Relaxed structures from a DFT study of a Ge dangling bond (backed by three Ge) near the interface of GeO2 on Ge(001)

They can include metastable forms and reference structures, such as a clean host or a free molecule. Learned potentials proposed many of the starting structures, and made any amorphous part.

A periodic cell (Ge124H5O63, net moment 1 μB), relaxed in HSE06:
192
Lattice="11.3532 0 0 0 11.3532 0 0.4811 -0.3806 28.5721" pbc="T T T"
O 5.022 4.81 0.127
O 5.815 0.525 0.595
O 8.591 8.235 0.812
O 3.147 2.834 0.854
H 11.157 5.447 1.026
Ge 2.045 7.473 1.239
Ge 7.205 1.361 1.33
Ge 9.761 9.487 1.321
Ge 3.881 9.286 1.393
Ge 1.967 1.656 1.479
Ge 4.272 4.032 1.523
Ge 10.188 4.38 1.537
Ge 7.447 7.128 1.654
Ge 0.206 8.411 2.64
Ge 2.942 5.671 2.72
Ge 8.615 11.208 2.664
Ge 0.179 2.773 2.766
Ge 5.907 2.793 2.838
Ge 5.739 8.423 2.811
Ge 3.06 11.209 2.758
Ge 8.738 5.612 3.026
Ge 10.074 1.287 4.097
Ge 4.493 1.283 4.19
Ge 1.559 4.231 4.185
Ge 4.392 6.961 4.235
Ge 1.517 9.886 4.154
Ge 7.194 9.882 4.174
Ge 7.258 4.181 4.313
Ge 10.223 7.065 4.257
Ge 3.021 2.76 5.538
Ge 8.706 2.707 5.603
Ge 2.961 8.443 5.575
Ge 8.683 8.475 5.564
Ge 0.108 11.272 5.593
Ge 0.203 5.605 5.68
Ge 5.807 5.581 5.681
Ge 5.86 11.27 5.669
Ge 1.571 1.353 6.961
Ge 10.105 4.156 7.026
Ge 7.272 7.043 6.997
Ge 4.402 9.836 7.016
Ge 10.065 9.865 7.047
Ge 7.29 1.327 7.064
Ge 4.399 4.138 7.059
Ge 1.61 7.023 7.071
Ge 2.978 -0.072 8.39
Ge 0.182 2.747 8.435
Ge 8.669 5.6 8.401
Ge 0.146 8.428 8.444
Ge 5.844 8.431 8.435
Ge 8.678 -0.084 8.499
Ge 5.847 2.737 8.455
Ge 3.01 5.584 8.482
Ge 4.393 1.319 9.839
Ge 7.265 4.195 9.833
Ge 1.59 9.853 9.825
Ge 10.13 1.337 9.88
Ge 1.578 4.155 9.888
Ge 4.453 7.005 9.876
Ge 10.073 6.996 9.854
Ge 7.237 9.844 9.893
Ge 8.704 2.806 11.238
Ge 0.198 -0.111 11.27
Ge 5.773 -0.099 11.275
Ge 3.016 2.733 11.299
Ge 5.849 5.565 11.289
Ge 11.492 5.581 11.273
Ge 8.662 8.409 11.294
Ge 3.021 8.455 11.25
Ge 7.203 1.409 12.561
Ge 1.59 7.023 12.625
Ge 1.625 1.268 12.712
Ge 4.423 4.167 12.73
Ge 10.103 4.174 12.736
Ge 7.235 6.984 12.718
Ge 10.131 9.825 12.676
Ge 4.381 9.85 12.762
Ge 8.627 -0.018 13.877
Ge 5.853 2.731 14.131
Ge 11.567 2.696 14.074
Ge 2.963 5.617 14.077
Ge 8.677 5.613 14.149
Ge 5.781 8.381 14.137
Ge 11.587 8.399 14.113
Ge 2.989 -0.106 14.266
Ge 7.317 9.875 15.298
Ge 10.06 1.263 15.367
Ge 1.625 4.127 15.482
Ge 10.183 6.975 15.543
Ge 4.522 1.274 15.637
Ge 7.26 4.173 15.552
Ge 4.273 7.034 15.61
Ge 1.555 9.784 15.717
Ge 9.173 8.957 16.55
Ge 10.891 10.78 16.716
Ge 8.942 2.893 16.785
Ge 6.026 -0.217 16.888
Ge 3.337 3.041 16.9
Ge 11.347 5.274 16.876
Ge 5.639 5.462 16.864
O 10.091 4.111 17.299
Ge 2.95 8.409 17.272
O 4.492 4.257 17.492
H 6.912 0.633 17.796
H 0.591 5.651 18.211
O 6.399 6.408 18.163
O 8.425 8.817 18.159
O 10.821 0.146 18.349
O 8.456 2.161 18.327
O 2.547 2.46 18.372
Ge 4.71 9.724 18.376
O 2.097 7.439 18.563
O 10.687 7.495 19.329
O 3.989 11.077 19.255
O 6.755 3.892 19.578
O 5.52 8.718 19.596
Ge 6.367 7.201 19.72
Ge 9.204 8.389 19.653
O 1.107 9.723 19.679
Ge 8.25 3 19.833
Ge 0.965 7.991 19.79
Ge 11.085 10.778 19.904
Ge 2.624 2.946 20.043
O 9.65 3.961 20.185
O 3.866 4.138 20.282
O 1.133 3.735 20.437
O 7.965 7.454 20.42
O 9.721 9.836 20.493
Ge 5.516 4.399 20.718
Ge 3.989 0.221 20.911
O 5.643 6.125 20.905
O 11.521 0.687 20.984
O 2.885 1.552 21.051
O 8.034 1.909 21.175
Ge 10.984 3.869 21.297
O 5.602 0.706 21.356
O 1.239 7.571 21.46
O 3.53 10.214 21.885
Ge 6.573 1.916 22.135
O 10.92 5.4 22.077
O 5.887 3.525 22.185
O 10.749 2.727 22.583
O 5.698 8.388 22.586
Ge 11.266 1.071 22.663
Ge 0.438 6.712 22.766
Ge 4.436 9.477 23.169
O 10.066 -0.004 23.266
O 10.461 7.519 23.615
O 1.304 0.946 23.711
O 3.436 2.781 23.681
O 7.718 6.402 23.716
O 6.956 1.526 23.773
O 1.73 6.239 23.845
Ge 6.132 7.159 23.778
O 4.689 6.134 23.972
H 3.944 3.495 24.077
O 3.245 8.604 24.092
O 5.042 10.794 24.137
Ge 3.194 6.92 24.535
Ge 2.126 2.172 24.644
Ge 9.255 6.694 24.609
Ge 6.551 0.091 24.668
O 7.929 10.377 24.651
Ge 9.532 -0.276 24.909
O 1.021 3.482 24.947
O 10.069 5.225 25.108
O 6.058 8.219 25.176
O 10.486 9.788 25.57
H 9.521 0.976 25.761
Ge 11.249 4.28 25.993
O 8.739 7.605 26.026
O 2.829 1.426 26.058
O 6.359 0.61 26.324
O 3.063 6.697 26.261
Ge 7.098 7.972 26.535
O 1.704 10.141 26.525
O 10.378 2.998 26.812
O 11.79 7.714 26.924
Ge 11.515 9.427 26.9
Ge 2.668 0.083 27.14
O 0.859 5.098 27.208
O 6.402 6.556 27.256
Ge 1.727 6.621 27.412
O 6.866 9.374 27.551
O 4.187 10.657 27.571
Ge 5.927 10.865 27.594
O 8.129 4.342 27.684
Ge 9.362 3.218 28.231
Ge 6.951 5.398 28.445
O 10.798 9.912 28.418
O 1.802 0.613 28.555
O 8.611 1.657 28.554

A periodic cell (Ge124H5O63, charge -1), relaxed in HSE06:
192
Lattice="11.3532 0 0 0 11.3532 0 0.4811 -0.3806 28.5721" pbc="T T T"
O 1.345 1.013 -0.001
O 8.134 2.049 0
O 5.031 4.821 0.158
O 5.786 0.582 0.565
O 8.593 8.235 0.84
O 3.155 2.839 0.884
H 11.17 5.438 1.047
Ge 4.02 9.337 1.107
Ge 7.192 1.366 1.335
Ge 2.119 7.538 1.263
Ge 9.775 9.477 1.349
Ge 2.015 1.62 1.516
Ge 4.27 4.045 1.554
Ge 10.204 4.37 1.559
Ge 7.436 7.155 1.715
Ge 0.227 8.392 2.65
Ge 2.925 5.682 2.732
Ge 3.135 11.122 2.71
Ge 8.598 11.196 2.672
Ge 0.198 2.75 2.775
Ge 5.68 8.459 2.805
Ge 5.901 2.788 2.859
Ge 8.745 5.61 3.039
Ge 10.07 1.277 4.099
Ge 1.538 9.897 4.137
Ge 4.474 1.258 4.183
Ge 1.565 4.221 4.197
Ge 4.406 6.953 4.236
Ge 7.181 9.855 4.18
Ge 7.263 4.175 4.325
Ge 10.229 7.064 4.271
Ge 3.025 2.746 5.543
Ge 8.709 2.697 5.611
Ge 2.964 8.436 5.565
Ge 8.684 8.47 5.572
Ge 0.111 11.255 5.585
Ge 0.208 5.597 5.689
Ge 5.802 5.569 5.688
Ge 5.861 11.266 5.668
Ge 1.565 1.342 6.96
Ge 10.106 4.151 7.031
Ge 7.267 7.035 6.999
Ge 4.4 9.83 7.013
Ge 7.287 1.319 7.068
Ge 4.399 4.125 7.066
Ge 1.616 7.023 7.071
Ge 10.069 9.858 7.051
Ge 2.974 -0.081 8.388
Ge 0.182 2.74 8.437
Ge 8.666 5.595 8.404
Ge 0.148 8.422 8.447
Ge 5.839 8.426 8.434
Ge 8.678 -0.09 8.5
Ge 5.847 2.728 8.462
Ge 3.011 5.58 8.483
Ge 4.389 1.31 9.84
Ge 7.263 4.191 9.836
Ge 1.589 9.847 9.829
Ge 10.127 1.333 9.881
Ge 1.577 4.152 9.888
Ge 4.449 7.002 9.879
Ge 10.071 6.991 9.855
Ge 7.234 9.839 9.892
Ge 8.702 2.803 11.24
Ge 0.196 -0.115 11.271
Ge 5.768 -0.106 11.276
Ge 3.013 2.729 11.298
Ge 5.847 5.563 11.29
Ge 11.489 5.577 11.274
Ge 8.66 8.405 11.293
Ge 3.018 8.451 11.256
Ge 7.198 1.406 12.56
Ge 1.584 7.021 12.627
Ge 1.622 1.266 12.713
Ge 4.419 4.165 12.728
Ge 10.1 4.172 12.737
Ge 7.232 6.984 12.719
Ge 10.126 9.823 12.676
Ge 4.377 9.847 12.766
Ge 8.621 -0.02 13.877
Ge 5.848 2.731 14.129
Ge 11.565 2.695 14.075
Ge 2.959 5.615 14.075
Ge 8.674 5.614 14.148
Ge 5.778 8.38 14.139
Ge 11.581 8.399 14.115
Ge 2.985 -0.107 14.268
Ge 7.31 9.876 15.301
Ge 10.056 1.261 15.364
Ge 1.621 4.128 15.482
Ge 7.255 4.175 15.548
Ge 10.176 6.977 15.546
Ge 4.517 1.276 15.636
Ge 4.267 7.033 15.608
Ge 1.549 9.784 15.719
Ge 9.168 8.96 16.552
Ge 10.886 10.782 16.717
Ge 8.937 2.895 16.776
Ge 6.018 -0.214 16.889
Ge 3.333 3.043 16.899
Ge 11.343 5.275 16.874
Ge 5.635 5.464 16.86
O 10.089 4.108 17.297
Ge 2.944 8.405 17.271
O 4.49 4.258 17.493
H 6.904 0.632 17.802
H 0.584 5.648 18.212
O 6.394 6.421 18.154
O 8.418 8.83 18.162
O 10.81 0.152 18.35
O 8.447 2.17 18.32
O 2.543 2.46 18.372
Ge 4.697 9.728 18.374
O 2.091 7.434 18.564
O 10.677 7.497 19.321
O 3.965 11.07 19.262
O 6.743 3.907 19.562
O 5.519 8.73 19.593
Ge 6.362 7.211 19.712
Ge 9.199 8.396 19.653
O 1.1 9.723 19.658
Ge 8.239 3.016 19.821
Ge 0.956 7.992 19.784
Ge 11.084 10.782 19.903
Ge 2.616 2.95 20.041
O 9.634 3.983 20.177
O 3.85 4.153 20.27
O 1.117 3.728 20.429
O 7.959 7.459 20.417
O 9.722 9.84 20.495
Ge 5.502 4.411 20.703
Ge 3.981 0.221 20.917
O 5.627 6.137 20.89
O 11.54 0.685 20.979
O 2.89 1.565 21.054
O 8.022 1.918 21.155
O 5.598 0.714 21.335
Ge 10.968 3.875 21.291
O 1.22 7.585 21.456
O 3.519 10.225 21.902
Ge 6.564 1.926 22.119
O 10.92 5.406 22.068
O 5.878 3.535 22.165
O 10.706 2.718 22.555
O 5.68 8.403 22.599
Ge 11.284 1.081 22.658
Ge 0.424 6.723 22.768
Ge 4.425 9.492 23.195
O 10.127 -0.033 23.27
O 10.439 7.529 23.599
O 1.34 1.016 23.679
O 3.409 2.894 23.672
O 7.698 6.42 23.698
O 6.949 1.551 23.755
O 1.722 6.26 23.834
Ge 6.112 7.171 23.789
O 4.67 6.145 23.966
H 3.931 3.589 24.082
O 3.238 8.618 24.121
O 5.043 10.826 24.13
Ge 2.103 2.266 24.632
Ge 9.229 6.71 24.601
Ge 3.18 6.928 24.556
O 7.93 10.392 24.574
Ge 6.56 0.113 24.658
Ge 9.529 -0.278 24.899
O 0.953 3.539 24.901
O 10.027 5.234 25.089
O 6.039 8.216 25.195
O 10.417 9.777 25.619
H 9.503 0.994 25.721
Ge 11.209 4.314 25.998
O 8.721 7.606 26.02
O 2.776 1.57 26.077
O 6.421 0.641 26.309
O 3.058 6.656 26.267
O 1.626 10.302 26.443
Ge 7.092 7.99 26.554
O 10.354 3.019 26.812
O 0.512 7.771 26.882
Ge 11.522 9.467 26.907
Ge 2.645 0.179 27.108
O 0.806 5.139 27.208
O 6.407 6.59 27.31
O 4.185 10.747 27.384
Ge 1.734 6.631 27.455
O 6.923 9.447 27.495
Ge 5.918 10.899 27.569
O 8.132 4.367 27.719
Ge 9.363 3.234 28.254
Ge 6.957 5.421 28.499
O 10.835 9.907 28.451

A periodic cell (Ge248H11O126, charge +1), relaxed in HSE06:
385
Lattice="11.3532 11.3532 0 -11.3532 11.3532 0 0.4811 -0.3806 28.5721" pbc="T T T"
O 1.315 12.263 0.016
H -7.015 9.293 0.06
O -6.314 16.132 0.111
O 4.98 16.19 0.111
O 5.862 11.784 0.638
O -5.556 11.902 0.567
O -2.805 8.218 0.813
O -8.208 14.188 0.837
O 3.139 14.167 0.83
O -2.744 19.59 0.789
H -0.215 5.442 1.004
H -0.196 16.813 1.024
Ge 1.944 7.407 1.195
Ge -1.643 9.479 1.301
Ge -4.164 12.717 1.311
Ge 7.221 12.699 1.334
Ge 2.025 18.779 1.283
Ge -1.565 20.83 1.318
Ge -9.391 13 1.435
Ge -1.182 4.366 1.514
Ge -7.497 9.168 1.488
Ge 1.921 13.044 1.468
Ge -7.077 15.373 1.507
Ge 4.254 15.383 1.503
Ge -1.179 15.753 1.52
Ge 3.739 9.279 1.593
Ge -3.882 18.462 1.598
Ge -3.93 7.097 1.662
Ge 0.167 8.411 2.632
Ge 0.177 2.764 2.737
Ge 2.936 5.668 2.698
Ge -8.306 11.176 2.706
Ge -2.774 11.199 2.657
Ge 8.656 11.216 2.658
Ge 0.204 19.743 2.667
Ge 5.782 8.443 2.755
Ge 3.006 11.292 2.818
Ge -5.458 14.131 2.837
Ge 0.139 14.141 2.767
Ge 5.905 14.146 2.813
Ge 2.931 16.994 2.753
Ge -5.632 8.358 2.863
Ge -2.622 5.589 3.019
Ge -2.627 16.962 3.024
Ge -1.256 1.283 4.098
Ge -1.303 12.625 4.081
Ge 1.543 4.224 4.161
Ge 4.371 6.996 4.195
Ge -9.832 9.882 4.15
Ge -4.182 9.865 4.172
Ge 1.493 9.864 4.166
Ge 7.21 9.909 4.154
Ge -6.874 12.603 4.161
Ge 4.517 12.66 4.21
Ge 1.538 15.565 4.198
Ge -4.101 4.164 4.31
Ge -1.146 7.043 4.254
Ge -4.108 15.528 4.301
Ge 4.389 18.262 4.28
Ge -1.144 18.404 4.265
Ge -8.338 14.101 5.511
Ge -2.641 2.694 5.6
Ge -8.397 8.425 5.585
Ge 2.953 8.44 5.591
Ge -2.684 8.463 5.562
Ge -11.23 11.267 5.596
Ge 0.089 11.28 5.598
Ge -2.655 14.055 5.602
Ge 3.009 14.11 5.556
Ge -2.679 19.825 5.561
Ge 0.2 5.592 5.676
Ge -5.508 11.257 5.669
Ge 5.866 11.262 5.674
Ge 0.19 16.946 5.694
Ge 5.813 16.903 5.708
Ge -5.546 16.957 5.653
Ge -1.249 4.145 7.027
Ge -4.082 7.028 7.006
Ge -6.957 9.822 7.022
Ge 4.401 9.835 7.021
Ge -1.301 9.853 7.04
Ge 10.063 9.865 7.037
Ge -9.779 12.707 6.96
Ge 1.565 12.697 6.969
Ge -6.965 15.501 7.023
Ge -1.257 15.496 7.033
Ge -4.089 18.399 6.996
Ge 1.601 7.008 7.073
Ge -4.075 12.673 7.056
Ge 7.298 12.672 7.067
Ge 4.396 15.476 7.077
Ge 1.601 18.367 7.078
Ge 0.182 2.739 8.442
Ge -2.682 5.589 8.411
Ge -5.51 8.421 8.444
Ge 0.136 8.422 8.444
Ge 5.84 8.425 8.445
Ge -8.377 11.277 8.393
Ge 2.972 11.272 8.4
Ge -5.515 14.1 8.438
Ge 0.174 14.09 8.449
Ge -2.694 16.946 8.405
Ge 0.134 19.776 8.446
Ge 3.006 5.572 8.483
Ge -2.682 11.263 8.499
Ge 8.682 11.26 8.507
Ge 5.845 14.074 8.466
Ge 3.003 16.93 8.494
Ge -4.093 4.186 9.838
Ge -9.772 9.85 9.823
Ge 1.581 9.842 9.827
Ge -6.963 12.677 9.832
Ge 4.391 12.662 9.846
Ge -4.101 15.544 9.832
Ge -1.224 1.33 9.888
Ge 1.577 4.148 9.894
Ge -6.904 6.997 9.883
Ge -1.282 6.988 9.86
Ge 4.445 6.995 9.879
Ge -4.117 9.835 9.897
Ge 7.238 9.837 9.898
Ge -1.232 12.678 9.888
Ge 1.576 15.499 9.896
Ge -1.287 18.344 9.856
Ge -2.655 2.797 11.248
Ge -2.662 14.151 11.243
Ge 0.196 -0.12 11.282
Ge 3.013 2.725 11.31
Ge -5.508 5.556 11.3
Ge 0.139 5.577 11.284
Ge 5.841 5.557 11.299
Ge -8.341 8.45 11.254
Ge -2.692 8.4 11.305
Ge 3.011 8.444 11.258
Ge 8.66 8.4 11.305
Ge 0.192 11.229 11.281
Ge 5.772 11.248 11.285
Ge -5.581 11.259 11.274
Ge 3.016 14.076 11.31
Ge 0.135 16.928 11.28
Ge 1.589 7.012 12.637
Ge 7.204 12.75 12.572
Ge -4.152 12.753 12.574
Ge 1.593 18.364 12.628
Ge 1.624 1.26 12.722
Ge -1.255 4.169 12.743
Ge 4.421 4.155 12.74
Ge -4.12 6.976 12.728
Ge 7.231 6.976 12.723
Ge -1.22 9.807 12.69
Ge 10.135 9.809 12.685
Ge 1.626 12.61 12.717
Ge -1.257 15.52 12.737
Ge 4.427 15.506 12.739
Ge 4.375 9.842 12.762
Ge -6.978 9.852 12.757
Ge -2.725 11.325 13.888
Ge 8.627 11.322 13.887
Ge 0.212 2.692 14.087
Ge 2.961 5.608 14.093
Ge -5.579 8.38 14.14
Ge 0.234 8.382 14.131
Ge 5.773 8.372 14.142
Ge 0.216 14.044 14.078
Ge -5.504 14.071 14.146
Ge 5.857 14.07 14.145
Ge 2.965 16.96 14.088
Ge 0.238 19.735 14.12
Ge -2.684 5.602 14.166
Ge -2.686 16.954 14.155
Ge -8.365 11.242 14.279
Ge 2.988 11.241 14.277
Ge -4.049 9.873 15.307
Ge 7.305 9.865 15.303
Ge -1.29 12.615 15.372
Ge 10.055 12.613 15.376
Ge 1.613 4.128 15.496
Ge 1.618 15.477 15.49
Ge -1.181 18.32 15.54
Ge -4.096 4.16 15.571
Ge -1.184 6.971 15.559
Ge 4.268 7.033 15.618
Ge 4.521 12.618 15.644
Ge -4.101 15.519 15.561
Ge 4.271 18.386 15.614
Ge 1.549 9.783 15.722
Ge -6.839 12.622 15.653
Ge 1.551 21.128 15.718
Ge 9.161 8.944 16.554
Ge -2.194 8.957 16.564
Ge -0.466 10.783 16.73
Ge 10.884 10.772 16.714
Ge -2.417 2.878 16.812
Ge -2.41 14.245 16.785
Ge 3.324 3.042 16.917
Ge -0.019 5.268 16.896
Ge 5.633 5.458 16.877
Ge -5.33 11.133 16.903
Ge 6.028 11.13 16.896
Ge 3.335 14.391 16.907
Ge -0.013 16.626 16.882
Ge 5.637 16.812 16.879
O -1.264 4.094 17.32
Ge 2.948 8.408 17.278
O -1.266 15.462 17.312
Ge 2.946 19.751 17.279
O 4.484 4.255 17.505
O 4.482 15.613 17.503
H -4.437 11.982 17.806
H 6.922 11.982 17.797
H 0.581 5.639 18.233
O -4.952 6.389 18.185
O 6.396 6.396 18.176
O -2.934 8.809 18.175
O 8.429 8.774 18.165
H 0.59 17.007 18.213
O 10.826 11.487 18.347
O -2.886 13.505 18.323
O 2.535 2.46 18.387
Ge -6.644 9.71 18.386
Ge 4.714 9.716 18.389
O -0.511 11.495 18.365
O 8.453 13.497 18.354
O 2.571 13.789 18.382
O 2.088 7.433 18.558
O 2.098 18.782 18.571
O -0.669 7.492 19.341
O -7.381 11.053 19.266
O 4.007 11.08 19.264
O -0.658 18.824 19.358
O -5.835 8.704 19.606
O 5.522 8.706 19.608
O -4.588 15.232 19.577
O 6.746 15.222 19.601
Ge -4.983 7.191 19.738
Ge 6.369 7.188 19.733
Ge -2.15 8.388 19.668
O 1.115 9.713 19.708
Ge -2.145 19.717 19.664
O 1.106 21.064 19.687
Ge 0.966 7.981 19.794
Ge -3.091 14.342 19.83
Ge 0.973 19.332 19.805
Ge -0.259 10.772 19.922
Ge 11.08 10.762 19.901
Ge 8.243 14.336 19.861
Ge 2.634 14.288 20.047
Ge 2.62 2.935 20.061
O -1.711 3.952 20.195
O -1.694 15.297 20.204
O 3.871 4.12 20.29
O 3.866 15.487 20.304
O 7.965 7.437 20.436
O -3.387 7.452 20.439
O 1.139 15.082 20.414
O 1.133 3.725 20.472
O -1.628 9.836 20.505
O 9.715 9.823 20.489
Ge -5.83 15.733 20.718
Ge 5.517 15.743 20.742
O -5.698 6.115 20.93
O 5.649 6.105 20.916
Ge -7.369 11.558 20.919
Ge 3.995 11.569 20.922
O 0.147 0.676 20.978
O 0.179 12.037 21.001
O -8.476 12.886 21.056
O 2.891 12.902 21.069
O -3.305 13.233 21.155
O 8.026 13.258 21.214
Ge -0.381 3.85 21.312
O -5.75 12.041 21.346
Ge -0.348 15.216 21.299
O 5.602 12.046 21.393
O 1.252 7.531 21.455
O 1.264 18.922 21.477
O -7.827 10.211 21.911
O 3.536 10.192 21.876
O -0.445 5.373 22.11
Ge -4.764 13.245 22.113
O -0.412 16.754 22.065
Ge 6.563 13.264 22.173
O -5.45 14.854 22.18
O 5.876 14.872 22.215
O -0.652 2.697 22.581
O -5.66 8.381 22.582
O 5.711 8.358 22.574
O -0.524 14.095 22.615
Ge -0.113 1.048 22.657
Ge -0.067 12.421 22.68
Ge 0.442 6.69 22.763
Ge 0.459 18.054 22.773
Ge 4.448 9.45 23.15
Ge -6.911 9.47 23.185
O 10.064 11.306 23.276
O -1.316 11.392 23.263
O 3.384 2.844 23.607
O -0.878 7.514 23.612
O -0.875 18.851 23.627
O 1.294 0.946 23.684
O -3.633 6.403 23.709
O -4.356 12.855 23.744
O -3.616 17.718 23.715
O 1.732 6.22 23.849
Ge -5.222 7.149 23.768
Ge 6.153 7.131 23.764
O 1.297 12.232 23.757
O 6.936 12.868 23.818
O 3.527 13.968 23.786
O 1.742 17.571 23.862
H 3.941 3.503 24.033
O 4.705 6.113 23.979
O 4.695 17.471 23.973
O -8.098 8.592 24.113
O 3.257 8.582 24.08
O -6.287 10.785 24.148
O 5.038 10.756 24.139
H 3.941 14.774 24.108
Ge 3.205 6.899 24.516
Ge 3.208 18.259 24.547
Ge 2.097 2.207 24.582
Ge -2.101 6.707 24.597
Ge -2.07 17.993 24.604
O -3.397 10.351 24.66
O 7.919 10.382 24.712
Ge -4.768 11.435 24.652
Ge 6.525 11.426 24.695
Ge 2.174 13.399 24.712
O 0.952 3.484 24.873
Ge -1.803 11.073 24.91
Ge 9.534 11.07 24.926
O 1.145 14.764 25.048
O -1.324 5.233 25.133
O -1.221 16.526 25.075
O -5.302 8.21 25.167
O 6.096 8.203 25.157
O -0.743 9.826 25.5
O 10.44 9.761 25.615
H -1.827 12.296 25.801
H 9.555 12.337 25.756
Ge -0.136 4.261 25.964
O -2.601 7.653 25.998
O -8.544 12.869 26.015
Ge -0.05 15.596 25.993
O -2.591 18.873 26.041
O 2.865 12.552 26.087
O 3.05 6.701 26.251
O -4.935 12.011 26.293
O 3.086 18.027 26.276
O 6.255 11.898 26.362
Ge 7.123 7.922 26.516
Ge -4.243 8.008 26.517
O -9.667 10.216 26.454
O 1.782 9.9 26.699
O -1.005 2.984 26.792
O -0.941 14.324 26.81
O 0.335 7.621 26.906
Ge 0.137 9.348 26.892
O 0.493 19.092 26.934
Ge 0.19 20.798 26.896
Ge -8.691 11.505 27.07
O 0.877 5.033 27.177
O 6.385 6.514 27.219
Ge 2.695 11.266 27.227
O 0.853 16.458 27.223
O -4.929 6.599 27.269
Ge 1.684 6.585 27.348
Ge 1.749 17.966 27.425
O -4.458 9.439 27.492
O -7.158 10.764 27.46
Ge -5.421 10.919 27.548
O 6.879 9.29 27.579
Ge 5.948 10.779 27.642
O -3.213 15.671 27.642
O -3.263 4.326 27.672
O 4.206 10.492 27.785
Ge -2.02 3.21 28.208
Ge -1.977 14.56 28.209
Ge -4.424 5.401 28.433
O -0.63 9.867 28.372
Ge -4.395 16.72 28.4
O -0.494 21.268 28.439
O -9.558 12.002 28.5
O 8.58 13.001 28.532
O -2.726 13.003 28.556
